Relaxed structures from a DFT study of interstitial O at the (211) twin boundary in C11b MoSi2

They can include metastable forms and reference structures, such as a clean host or a free molecule. Learned potentials proposed many of the starting structures, and made any amorphous part.

A periodic cell (Mo54OSi108), relaxed in r2SCAN with the first 27 atoms held:
163
Lattice="9.3072 3.9741 0 -2.8638 7.9482 0 0 0 25.7905" pbc="T T T"
Si 2.416 1.408 0
Mo 4.375 2.888 0
Si -0.39 4.099 0
Si 6.769 4.099 0
Si 4.564 5.382 0
Mo -0.637 6.862 0
Mo 6.523 6.862 0
Si 1.757 8.073 0
Si 6.712 9.357 0
Si 1.405 5.664 1.226
Si 8.564 5.664 1.226
Si 3.553 9.638 1.226
Mo 1.447 3.079 1.564
Mo 3.594 7.053 1.564
Mo 5.742 11.027 1.564
Si 3.587 4.451 1.991
Si -1.425 8.425 1.991
Si 5.735 8.425 1.991
Si 3.587 4.451 23.8
Si -1.425 8.425 23.8
Si 5.735 8.425 23.8
Mo 1.447 3.079 24.226
Mo 3.594 7.053 24.226
Mo 5.742 11.027 24.226
Si 1.405 5.664 24.564
Si 8.564 5.664 24.564
Si 3.553 9.638 24.564
Si 3.612 1.919 2.433
Si -1.4 5.894 2.436
Si 5.761 5.895 2.432
Mo 5.717 3.324 2.93
Mo 0.704 7.297 2.932
Mo 7.862 7.298 2.933
Si 0.685 4.715 3.414
Si 7.847 4.716 3.411
Si 2.835 8.689 3.41
Si 0.716 2.186 3.836
Si 2.865 6.159 3.832
Si 5.014 10.134 3.835
Mo 2.858 3.581 4.311
Mo -2.159 7.554 4.312
Mo 5.006 7.556 4.316
Si 4.999 4.997 4.801
Si -0.018 8.966 4.809
Si 7.144 8.967 4.817
Si 5.01 2.452 5.225
Si -0.005 6.427 5.237
Si 7.157 6.428 5.237
Mo -0.015 3.846 5.731
Mo 7.154 3.85 5.729
Mo 2.142 7.82 5.724
Si -0.016 1.269 6.197
Si 2.127 5.246 6.186
Si 4.286 9.21 6.195
Si 2.13 2.71 6.655
Si 4.285 6.683 6.657
Si 6.431 10.659 6.668
Mo 4.281 4.115 7.099
Mo -0.75 8.081 7.094
Mo 6.425 8.077 7.13
Si -0.748 5.497 7.62
Si 6.427 5.506 7.622
Si 1.414 9.47 7.582
Si 6.433 2.965 8
Si 1.407 6.925 8.042
Si -0.73 2.959 8.054
Mo 1.402 4.375 8.522
Mo 3.565 8.347 8.549
Mo 8.577 4.367 8.557
Si 1.398 1.794 9.016
Si 3.555 5.76 9.028
Si 5.708 9.736 9.039
Si 3.529 3.265 9.36
Si -1.405 7.2 9.456
Si 5.737 7.205 9.472
Mo 0.679 8.551 9.782
Mo -1.443 4.623 9.946
Mo 5.734 4.617 9.896
Si 2.918 10.07 10.312
Si 0.699 6.047 10.456
Si 7.829 6.024 10.455
Si 0.672 3.506 10.872
Si 7.881 3.509 10.912
Si 2.882 7.392 10.901
Mo 0.729 0.883 11.336
Mo 2.834 4.84 11.322
Mo 4.964 8.834 11.327
O 1.557 9.679 11.365
Si 2.797 2.347 11.678
Si 5.037 6.192 11.68
Si -2.109 6.255 11.679
Si -0.232 2.56 12.914
Mo -0.062 5.041 12.912
Mo 7.123 5.054 12.919
Si 1.905 6.536 12.928
Si 6.855 7.821 12.876
Si 4.126 10.496 12.917
Si -0.289 7.798 13.026
Mo 2.208 9.004 13.191
Si 4.861 3.809 13.387
Si 2.906 2.269 14.086
Si -2.102 6.24 14.139
Si 5.049 6.28 14.124
Mo 0.699 0.882 14.497
Mo 2.858 4.864 14.521
Mo 5.031 8.821 14.508
Si 0.732 3.482 14.912
Si 7.908 3.477 14.928
Si 2.892 7.409 14.971
Si 0.692 6.016 15.375
Si 7.86 6.023 15.369
Si 2.865 9.987 15.417
Mo 5.747 4.61 15.844
Mo -1.401 4.617 15.876
Mo 0.735 8.586 15.886
Si -1.394 7.198 16.346
Si 5.773 7.194 16.347
Si 3.597 3.206 16.353
Si 1.438 1.778 16.767
Si 3.592 5.746 16.792
Si 5.744 9.724 16.778
Mo 1.447 4.353 17.264
Mo 8.598 4.36 17.258
Mo 3.604 8.328 17.275
Si -0.695 2.949 17.746
Si 1.45 6.921 17.747
Si 6.463 2.95 17.752
Si -0.709 5.489 18.173
Si 6.455 5.489 18.189
Si 1.439 9.458 18.182
Mo 4.313 4.094 18.671
Mo -0.708 8.068 18.675
Mo 6.455 8.067 18.671
Si 2.159 2.698 19.13
Si 4.311 6.672 19.138
Si 6.457 10.649 19.133
Si 0.01 1.261 19.598
Si 2.156 5.232 19.598
Si 4.308 9.209 19.604
Mo 0.012 3.839 20.061
Mo 7.173 3.839 20.062
Mo 2.16 7.813 20.061
Si 5.029 2.445 20.558
Si 0.016 6.42 20.556
Si 7.177 6.421 20.558
Si 5.015 4.986 20.982
Si 0.003 8.96 20.98
Si 7.164 8.961 20.98
Mo 2.873 3.576 21.474
Mo -2.139 7.55 21.476
Mo 5.021 7.55 21.476
Si 0.73 2.182 21.955
Si 2.877 6.155 21.956
Si 5.026 10.13 21.957
Si 0.697 4.712 22.377
Si 7.856 4.712 22.378
Si 2.844 8.685 22.378
Mo 5.724 3.321 22.858
Mo 0.712 7.295 22.857
Mo 7.872 7.295 22.858
Si 3.619 1.917 23.359
Si -1.392 5.892 23.359
Si 5.767 5.891 23.36

A slab (Mo54OSi108), relaxed in r2SCAN with the first 27 atoms held:
163
Lattice="9.3072 3.9741 0 -2.8638 7.9482 0 0 0 37.88" pbc="T T F"
Si 3.594 4.459 16.245
Si -1.418 8.433 16.245
Si 5.742 8.433 16.245
Mo 1.453 3.088 16.674
Mo 3.601 7.062 16.674
Mo 5.749 11.036 16.674
Si 1.408 5.668 17.004
Si 8.568 5.668 17.004
Si 3.556 9.642 17.004
Si 2.414 1.414 18.241
Mo 4.373 2.893 18.238
Si -0.395 4.103 18.222
Si 6.764 4.103 18.222
Si 4.562 5.388 18.241
Mo -0.639 6.867 18.238
Mo 6.521 6.867 18.238
Si 1.752 8.077 18.222
Si 6.71 9.362 18.241
Si 1.387 5.667 19.472
Si 8.547 5.667 19.472
Si 3.535 9.641 19.472
Mo 1.431 3.083 19.799
Mo 3.579 7.056 19.799
Mo 5.727 11.031 19.799
Si 3.576 4.454 20.228
Si -1.435 8.428 20.228
Si 5.724 8.428 20.228
O 5.399 7.372 5.492
Si 4.842 6.149 6.42
Si 2.673 2.351 6.495
Si -2.265 6.324 6.545
Mo 5.015 8.746 6.922
Mo 0.679 0.835 6.989
Mo 2.807 4.823 6.98
Si 7.829 3.446 7.393
Si 0.673 3.478 7.389
Si 2.816 7.452 7.386
Si 0.732 5.981 7.837
Si 7.897 5.975 7.821
Si 2.9 9.941 7.795
Mo -1.421 4.638 8.316
Mo 5.74 4.633 8.294
Mo 0.722 8.61 8.302
Si 3.605 3.219 8.669
Si -1.403 7.199 8.703
Si 5.741 7.188 8.68
Si 1.428 1.795 9.206
Si 3.568 5.762 9.207
Si 5.727 9.748 9.21
Mo 1.434 4.363 9.724
Mo 8.586 4.367 9.72
Mo 3.587 8.343 9.706
Si 6.443 2.962 10.147
Si -0.714 2.962 10.154
Si 1.439 6.938 10.153
Si -0.711 5.505 10.592
Si 6.444 5.507 10.581
Si 1.434 9.482 10.58
Mo 4.305 4.11 11.087
Mo -0.704 8.083 11.094
Mo 6.453 8.083 11.09
Si 2.162 2.709 11.558
Si 4.308 6.686 11.553
Si 6.456 10.66 11.558
Si 0.007 1.278 12.025
Si 2.155 5.252 12.026
Si 4.303 9.227 12.021
Mo 0.008 3.85 12.504
Mo 7.166 3.851 12.501
Mo 2.157 7.827 12.498
Si 5.029 2.456 12.98
Si 0.018 6.43 12.983
Si 7.177 6.43 12.981
Si 5.014 4.998 13.397
Si 0.004 8.972 13.402
Si 7.161 8.971 13.399
Mo 2.876 3.588 13.91
Mo -2.136 7.562 13.911
Mo 5.022 7.561 13.909
Si 0.733 2.192 14.389
Si 2.881 6.167 14.39
Si 5.028 10.141 14.389
Si 0.699 4.723 14.808
Si 7.858 4.723 14.807
Si 2.847 8.698 14.807
Mo 5.726 3.33 15.301
Mo 0.715 7.305 15.302
Mo 7.873 7.305 15.302
Si 3.62 1.927 15.789
Si -1.392 5.901 15.788
Si 5.767 5.901 15.787
Si 3.602 1.924 20.686
Si -1.409 5.898 20.686
Si 5.75 5.898 20.686
Mo 5.708 3.325 21.182
Mo 0.696 7.299 21.182
Mo 7.856 7.299 21.182
Si 0.68 4.717 21.666
Si 7.839 4.717 21.666
Si 2.828 8.691 21.666
Si 0.713 2.186 22.085
Si 2.861 6.16 22.085
Si 5.009 10.134 22.085
Mo 2.853 3.582 22.563
Mo -2.158 7.556 22.563
Mo 5.001 7.556 22.563
Si 4.992 4.995 23.072
Si -0.019 8.969 23.072
Si 7.14 8.969 23.072
Si 5.01 2.453 23.489
Si -0.002 6.427 23.489
Si 7.157 6.427 23.489
Mo -0.009 3.848 23.987
Mo 7.151 3.848 23.986
Mo 2.139 7.822 23.986
Si -0.011 1.27 24.459
Si 2.136 5.244 24.459
Si 4.284 9.218 24.459
Si 2.135 2.707 24.926
Si 4.283 6.681 24.926
Si 6.431 10.655 24.926
Mo 4.281 4.104 25.375
Mo -0.731 8.078 25.375
Mo 6.429 8.078 25.375
Si -0.726 5.504 25.856
Si 6.434 5.504 25.856
Si 1.422 9.478 25.856
Si -0.725 2.959 26.327
Si 6.434 2.959 26.327
Si 1.423 6.933 26.327
Mo 1.424 4.36 26.794
Mo 8.583 4.36 26.794
Mo 3.571 8.334 26.794
Si 1.411 1.784 27.301
Si 3.559 5.758 27.301
Si 5.706 9.732 27.301
Si 3.563 3.217 27.733
Si -1.448 7.191 27.733
Si 5.711 7.191 27.733
Mo -1.453 4.617 28.161
Mo 5.706 4.617 28.161
Mo 0.695 8.591 28.161
Si 0.687 6.024 28.678
Si 7.847 6.024 28.678
Si 2.835 9.998 28.678
Si 0.721 3.472 29.203
Si 7.88 3.472 29.203
Si 2.869 7.446 29.203
Mo 0.697 0.913 29.584
Mo 2.845 4.887 29.584
Mo 4.993 8.861 29.584
Si 2.868 2.254 30.056
Si -2.143 6.228 30.056
Si 5.016 6.228 30.056
Si 4.952 3.744 30.501
Si -0.06 7.718 30.501
Si 7.099 7.718 30.501
Mo -0.049 5.077 30.896
Mo 7.111 5.077 30.896
Mo 2.099 9.051 30.896
Si -0.202 2.609 31.382
Si 1.946 6.583 31.382
Si 4.094 10.557 31.382

A slab (Mo54OSi108), relaxed in r2SCAN with the first 27 atoms held:
163
Lattice="9.3072 3.9741 0 -2.8638 7.9482 0 0 0 37.88" pbc="T T F"
Si 3.594 4.459 16.245
Si -1.418 8.433 16.245
Si 5.742 8.433 16.245
Mo 1.453 3.088 16.674
Mo 3.601 7.062 16.674
Mo 5.749 11.036 16.674
Si 1.408 5.668 17.004
Si 8.568 5.668 17.004
Si 3.556 9.642 17.004
Si 2.414 1.414 18.241
Mo 4.373 2.893 18.238
Si -0.395 4.103 18.222
Si 6.764 4.103 18.222
Si 4.562 5.388 18.241
Mo -0.639 6.867 18.238
Mo 6.521 6.867 18.238
Si 1.752 8.077 18.222
Si 6.71 9.362 18.241
Si 1.387 5.667 19.472
Si 8.547 5.667 19.472
Si 3.535 9.641 19.472
Mo 1.431 3.083 19.799
Mo 3.579 7.056 19.799
Mo 5.727 11.031 19.799
Si 3.576 4.454 20.228
Si -1.435 8.428 20.228
Si 5.724 8.428 20.228
O 6.107 9.431 5.381
Si -2.175 6.314 6.376
Si 2.696 2.354 6.505
Si 4.837 6.281 6.52
Mo 5.019 8.778 6.893
Mo 0.71 0.83 6.985
Mo 2.82 4.835 6.984
Si 0.677 3.485 7.379
Si 7.851 3.548 7.408
Si 2.845 7.463 7.396
Si 0.733 5.985 7.821
Si 7.91 5.997 7.812
Si 2.911 9.943 7.798
Mo -1.426 4.647 8.308
Mo 5.737 4.637 8.31
Mo 0.732 8.614 8.297
Si 3.612 3.224 8.676
Si -1.404 7.197 8.712
Si 5.751 7.192 8.683
Si 1.429 1.799 9.205
Si 3.575 5.769 9.207
Si 5.72 9.743 9.181
Mo 1.433 4.363 9.716
Mo 8.591 4.369 9.722
Mo 3.588 8.344 9.718
Si 6.448 2.962 10.147
Si 1.437 6.94 10.147
Si -0.712 2.96 10.151
Si -0.717 5.504 10.582
Si 6.444 5.508 10.59
Si 1.437 9.484 10.583
Mo 4.305 4.109 11.092
Mo -0.703 8.084 11.089
Mo 6.45 8.084 11.09
Si 2.16 2.712 11.556
Si 4.311 6.685 11.557
Si 6.456 10.659 11.553
Si 0.01 1.279 12.029
Si 2.155 5.251 12.022
Si 4.305 9.229 12.025
Mo 0.01 3.852 12.504
Mo 7.168 3.853 12.502
Mo 2.156 7.826 12.496
Si 5.03 2.457 12.98
Si 0.019 6.431 12.981
Si 7.178 6.433 12.98
Si 5.015 4.998 13.4
Si 0.004 8.973 13.401
Si 7.162 8.972 13.397
Mo 2.877 3.588 13.911
Mo -2.135 7.561 13.909
Mo 5.022 7.562 13.911
Si 0.733 2.194 14.389
Si 2.882 6.167 14.389
Si 5.029 10.141 14.39
Si 0.7 4.723 14.807
Si 7.859 4.723 14.807
Si 2.848 8.697 14.806
Mo 5.727 3.33 15.302
Mo 0.715 7.305 15.301
Mo 7.874 7.305 15.303
Si 3.62 1.927 15.788
Si -1.392 5.901 15.788
Si 5.768 5.902 15.788
Si 3.603 1.924 20.685
Si -1.409 5.898 20.686
Si 5.75 5.897 20.686
Mo 5.708 3.325 21.182
Mo 0.696 7.299 21.182
Mo 7.856 7.299 21.182
Si 0.68 4.717 21.666
Si 7.839 4.716 21.666
Si 2.828 8.69 21.666
Si 0.713 2.186 22.085
Si 2.861 6.16 22.085
Si 5.009 10.134 22.085
Mo 2.853 3.582 22.563
Mo -2.159 7.556 22.563
Mo 5.001 7.556 22.563
Si 4.992 4.995 23.071
Si -0.019 8.969 23.072
Si 7.14 8.969 23.072
Si 5.009 2.453 23.489
Si -0.002 6.427 23.489
Si 7.157 6.427 23.489
Mo -0.009 3.848 23.987
Mo 7.151 3.848 23.986
Mo 2.139 7.822 23.986
Si -0.012 1.27 24.459
Si 2.136 5.244 24.459
Si 4.284 9.218 24.459
Si 2.135 2.706 24.926
Si 4.283 6.681 24.926
Si 6.431 10.655 24.926
Mo 4.28 4.104 25.375
Mo -0.731 8.078 25.375
Mo 6.428 8.078 25.375
Si -0.726 5.504 25.856
Si 6.434 5.503 25.856
Si 1.422 9.478 25.856
Si -0.725 2.959 26.327
Si 6.434 2.959 26.327
Si 1.423 6.933 26.327
Mo 1.423 4.359 26.794
Mo 8.583 4.359 26.794
Mo 3.571 8.333 26.794
Si 1.41 1.783 27.301
Si 3.558 5.757 27.301
Si 5.706 9.731 27.301
Si 3.563 3.217 27.733
Si -1.449 7.191 27.733
Si 5.711 7.191 27.733
Mo -1.454 4.617 28.161
Mo 5.706 4.617 28.161
Mo 0.694 8.591 28.161
Si 0.687 6.023 28.678
Si 7.846 6.023 28.678
Si 2.835 9.998 28.678
Si 0.721 3.471 29.203
Si 7.88 3.471 29.203
Si 2.868 7.445 29.203
Mo 0.697 0.913 29.584
Mo 2.845 4.887 29.584
Mo 4.992 8.861 29.584
Si 2.868 2.253 30.056
Si -2.144 6.227 30.056
Si 5.016 6.227 30.056
Si 4.951 3.743 30.501
Si -0.06 7.717 30.501
Si 7.099 7.717 30.501
Mo -0.049 5.077 30.896
Mo 7.11 5.077 30.896
Mo 2.099 9.051 30.896
Si -0.202 2.609 31.382
Si 1.945 6.583 31.382
Si 4.093 10.557 31.382

A slab (Mo54OSi108), relaxed in r2SCAN with the first 27 atoms held:
163
Lattice="9.3072 3.9741 0 -2.8638 7.9482 0 0 0 37.88" pbc="T T F"
Si 3.594 4.459 16.245
Si -1.418 8.433 16.245
Si 5.742 8.433 16.245
Mo 1.453 3.088 16.674
Mo 3.601 7.062 16.674
Mo 5.749 11.036 16.674
Si 1.408 5.668 17.004
Si 8.568 5.668 17.004
Si 3.556 9.642 17.004
Si 2.414 1.414 18.241
Mo 4.373 2.893 18.238
Si -0.395 4.103 18.222
Si 6.764 4.103 18.222
Si 4.562 5.388 18.241
Mo -0.639 6.867 18.238
Mo 6.521 6.867 18.238
Si 1.752 8.077 18.222
Si 6.71 9.362 18.241
Si 1.387 5.667 19.472
Si 8.547 5.667 19.472
Si 3.535 9.641 19.472
Mo 1.431 3.083 19.799
Mo 3.579 7.056 19.799
Mo 5.727 11.031 19.799
Si 3.576 4.454 20.228
Si -1.435 8.428 20.228
Si 5.724 8.428 20.228
O -0.122 9.028 6.221
Si 3.596 2.49 6.423
Si 4.878 6.331 6.489
Si 7 10.272 6.508
Mo 0.774 0.829 7.008
Mo 2.873 4.826 6.984
Mo 5.006 8.8 6.962
Si 0.709 3.504 7.334
Si 7.877 3.519 7.37
Si 2.852 7.422 7.415
Si 2.898 9.984 7.675
Si 0.732 5.946 7.811
Si 7.941 5.971 7.804
Mo -1.429 4.624 8.316
Mo 5.747 4.643 8.314
Mo 0.683 8.572 8.302
Si -1.432 7.156 8.724
Si 5.769 7.187 8.672
Si 3.567 3.231 8.769
Si 1.41 1.812 9.215
Si 3.59 5.775 9.201
Si 5.709 9.742 9.2
Mo 1.44 4.364 9.72
Mo 8.601 4.364 9.725
Mo 3.561 8.352 9.694
Si -0.713 2.962 10.145
Si 6.437 2.964 10.123
Si 1.43 6.936 10.136
Si -0.718 5.5 10.597
Si 6.449 5.508 10.585
Si 1.441 9.48 10.596
Mo 4.303 4.109 11.093
Mo -0.701 8.084 11.087
Mo 6.445 8.085 11.09
Si 2.156 2.709 11.563
Si 4.304 6.691 11.552
Si 6.45 10.656 11.557
Si 0.005 1.279 12.028
Si 2.154 5.255 12.025
Si 4.302 9.229 12.019
Mo 0.006 3.853 12.501
Mo 7.164 3.853 12.497
Mo 2.157 7.825 12.496
Si 5.029 2.458 12.981
Si 0.018 6.43 12.983
Si 7.175 6.431 12.98
Si 5.015 5 13.404
Si 0.003 8.972 13.404
Si 7.16 8.972 13.4
Mo 2.876 3.588 13.909
Mo -2.136 7.562 13.908
Mo 5.022 7.563 13.907
Si 0.732 2.192 14.392
Si 2.881 6.167 14.391
Si 5.027 10.141 14.389
Si 0.699 4.723 14.808
Si 7.857 4.723 14.805
Si 2.846 8.697 14.806
Mo 5.726 3.33 15.3
Mo 0.714 7.305 15.3
Mo 7.873 7.304 15.301
Si 3.62 1.928 15.79
Si -1.392 5.901 15.789
Si 5.768 5.902 15.789
Si 3.602 1.924 20.686
Si -1.41 5.898 20.686
Si 5.75 5.898 20.686
Mo 5.707 3.325 21.182
Mo 0.696 7.299 21.182
Mo 7.855 7.299 21.182
Si 0.679 4.717 21.666
Si 7.839 4.717 21.666
Si 2.827 8.691 21.666
Si 0.713 2.186 22.085
Si 2.86 6.16 22.085
Si 5.008 10.134 22.085
Mo 2.852 3.582 22.562
Mo -2.159 7.556 22.562
Mo 5 7.556 22.562
Si 4.992 4.995 23.071
Si -0.02 8.969 23.072
Si 7.139 8.969 23.072
Si 5.009 2.453 23.489
Si -0.003 6.428 23.489
Si 7.157 6.428 23.489
Mo -0.009 3.848 23.986
Mo 7.15 3.848 23.986
Mo 2.138 7.822 23.986
Si -0.012 1.27 24.459
Si 2.136 5.244 24.459
Si 4.283 9.218 24.459
Si 2.135 2.707 24.926
Si 4.282 6.681 24.926
Si 6.43 10.655 24.926
Mo 4.28 4.104 25.375
Mo -0.732 8.078 25.375
Mo 6.428 8.078 25.375
Si -0.727 5.504 25.855
Si 6.433 5.504 25.855
Si 1.421 9.478 25.855
Si -0.726 2.96 26.327
Si 6.433 2.96 26.327
Si 1.422 6.934 26.327
Mo 1.423 4.36 26.794
Mo 8.582 4.36 26.794
Mo 3.57 8.334 26.794
Si 1.41 1.784 27.301
Si 3.558 5.758 27.301
Si 5.705 9.732 27.301
Si 3.562 3.218 27.733
Si -1.45 7.192 27.733
Si 5.71 7.192 27.733
Mo -1.455 4.617 28.161
Mo 5.705 4.617 28.161
Mo 0.693 8.591 28.161
Si 0.686 6.024 28.677
Si 7.845 6.024 28.677
Si 2.834 9.998 28.677
Si 0.72 3.472 29.203
Si 7.879 3.472 29.203
Si 2.868 7.446 29.203
Mo 0.696 0.913 29.583
Mo 2.844 4.888 29.583
Mo 4.992 8.862 29.583
Si 2.867 2.254 30.056
Si -2.145 6.228 30.056
Si 5.015 6.228 30.056
Si 4.95 3.744 30.5
Si -0.061 7.718 30.5
Si 7.098 7.718 30.5
Mo -0.05 5.078 30.896
Mo 7.109 5.078 30.896
Mo 2.098 9.052 30.896
Si -0.203 2.61 31.382
Si 1.945 6.584 31.382
Si 4.092 10.558 31.382

A slab (Mo54OSi108), relaxed in r2SCAN with the first 27 atoms held:
163
Lattice="9.3072 3.9741 0 -2.8638 7.9482 0 0 0 37.88" pbc="T T F"
Si 3.594 4.459 16.245
Si -1.418 8.433 16.245
Si 5.742 8.433 16.245
Mo 1.453 3.088 16.674
Mo 3.601 7.062 16.674
Mo 5.749 11.036 16.674
Si 1.408 5.668 17.004
Si 8.568 5.668 17.004
Si 3.556 9.642 17.004
Si 2.414 1.414 18.241
Mo 4.373 2.893 18.238
Si -0.395 4.103 18.222
Si 6.764 4.103 18.222
Si 4.562 5.388 18.241
Mo -0.639 6.867 18.238
Mo 6.521 6.867 18.238
Si 1.752 8.077 18.222
Si 6.71 9.362 18.241
Si 1.387 5.667 19.472
Si 8.547 5.667 19.472
Si 3.535 9.641 19.472
Mo 1.431 3.083 19.799
Mo 3.579 7.056 19.799
Mo 5.727 11.031 19.799
Si 3.576 4.454 20.228
Si -1.435 8.428 20.228
Si 5.724 8.428 20.228
Si 2.682 2.358 6.5
Si 4.83 6.333 6.5
Si 6.977 10.307 6.5
Mo 0.689 0.852 6.986
Mo 2.837 4.826 6.986
Mo 4.985 8.8 6.986
Si 0.677 3.493 7.382
Si 7.836 3.493 7.382
Si 2.825 7.467 7.382
Si 0.742 5.977 7.827
Si 7.901 5.977 7.827
Si 2.89 9.951 7.827
Mo -1.43 4.636 8.3
Mo 5.73 4.636 8.3
Mo 0.718 8.61 8.3
Si 3.605 3.22 8.678
Si -1.406 7.194 8.678
Si 5.753 7.194 8.678
Si 1.425 1.798 9.207
Si 3.573 5.772 9.207
Si 5.721 9.747 9.207
Mo 1.433 4.366 9.72
Mo 8.592 4.366 9.72
Mo 3.58 8.34 9.72
Si -0.712 2.966 10.15
Si 6.447 2.966 10.15
Si 1.436 6.94 10.15
Si -0.714 5.508 10.583
Si 6.445 5.508 10.583
Si 1.433 9.482 10.583
Mo 4.307 4.11 11.089
Mo -0.705 8.084 11.089
Mo 6.455 8.084 11.089
Si 2.161 2.71 11.556
Si 4.309 6.684 11.556
Si 6.457 10.659 11.556
Si 0.007 1.279 12.024
Si 2.155 5.253 12.024
Si 4.303 9.227 12.024
Mo 0.008 3.852 12.501
Mo 7.167 3.852 12.501
Mo 2.155 7.826 12.501
Si 5.029 2.456 12.981
Si 0.017 6.43 12.981
Si 7.177 6.431 12.981
Si 5.014 4.998 13.399
Si 0.003 8.972 13.399
Si 7.162 8.972 13.399
Mo 2.876 3.588 13.909
Mo -2.136 7.562 13.909
Mo 5.023 7.562 13.909
Si 0.733 2.193 14.389
Si 2.881 6.167 14.389
Si 5.028 10.141 14.389
Si 0.699 4.723 14.807
Si 7.859 4.723 14.807
Si 2.847 8.697 14.807
Mo 5.726 3.331 15.302
Mo 0.714 7.305 15.302
Mo 7.874 7.305 15.302
Si 3.619 1.927 15.788
Si -1.392 5.901 15.787
Si 5.767 5.901 15.788
Si 3.602 1.924 20.686
Si -1.409 5.898 20.684
Si 5.75 5.898 20.685
Mo 5.707 3.325 21.183
Mo 0.697 7.3 21.183
Mo 7.856 7.3 21.182
Si 0.681 4.717 21.666
Si 7.839 4.716 21.665
Si 2.827 8.691 21.667
Si 0.714 2.186 22.084
Si 2.861 6.161 22.086
Si 5.008 10.135 22.084
Mo 2.852 3.583 22.564
Mo -2.157 7.556 22.563
Mo 5 7.556 22.563
Si 4.992 4.995 23.072
Si -0.019 8.97 23.072
Si 7.141 8.969 23.069
Si 5.008 2.454 23.493
Si -0.001 6.429 23.489
Si 7.159 6.428 23.487
Mo -0.006 3.849 23.987
Mo 7.151 3.849 23.985
Mo 2.138 7.824 23.991
Si -0.01 1.27 24.458
Si 2.137 5.247 24.461
Si 4.284 9.219 24.456
Si 2.137 2.708 24.926
Si 4.282 6.682 24.927
Si 6.432 10.655 24.921
Mo 4.279 4.104 25.378
Mo -0.729 8.08 25.378
Mo 6.429 8.078 25.371
Si -0.725 5.505 25.852
Si 6.434 5.506 25.852
Si 1.418 9.478 25.872
Si -0.72 2.958 26.32
Si 6.435 2.963 26.322
Si 1.421 6.937 26.335
Mo 1.428 4.364 26.804
Mo 8.584 4.359 26.787
Mo 3.571 8.337 26.796
Si 1.415 1.778 27.302
Si 3.555 5.762 27.306
Si 5.714 9.737 27.291
Si 3.561 3.221 27.735
Si -1.437 7.191 27.732
Si 5.712 7.192 27.728
Mo -1.452 4.612 28.146
Mo 5.7 4.629 28.161
Mo 0.7 8.589 28.191
Si 0.663 6.028 28.687
Si 7.86 6.01 28.671
Si 2.849 10.014 28.668
Si 0.719 3.452 29.178
Si 7.893 3.482 29.199
Si 2.862 7.468 29.182
Mo 0.726 0.901 29.579
Mo 2.832 4.912 29.622
Mo 5.01 8.873 29.571
Si -2.146 6.242 30.022
Si 2.879 2.314 30.065
Si 5.022 6.246 30.05
Si 4.97 3.758 30.487
Si 7.103 7.695 30.463
Si -0.07 7.91 30.74
Mo -0.118 5.043 30.876
Mo 7.11 5.09 30.904
Mo 2.153 9.108 30.883
Si -0.21 2.596 31.337
Si 2.155 6.661 31.44
Si 4.148 10.583 31.379
O 0.404 6.688 31.981
